Relaxed crystal structures

Fe2B (I4/mcm), relaxed in PBE:
{"group": "I4/mcm", "cell": {"a": 5.048, "c": 4.232}, "sites": [["B", "4a", 0, 0, 0.25], ["Fe", "8h", 0.1667, 0.6667, 0]]}
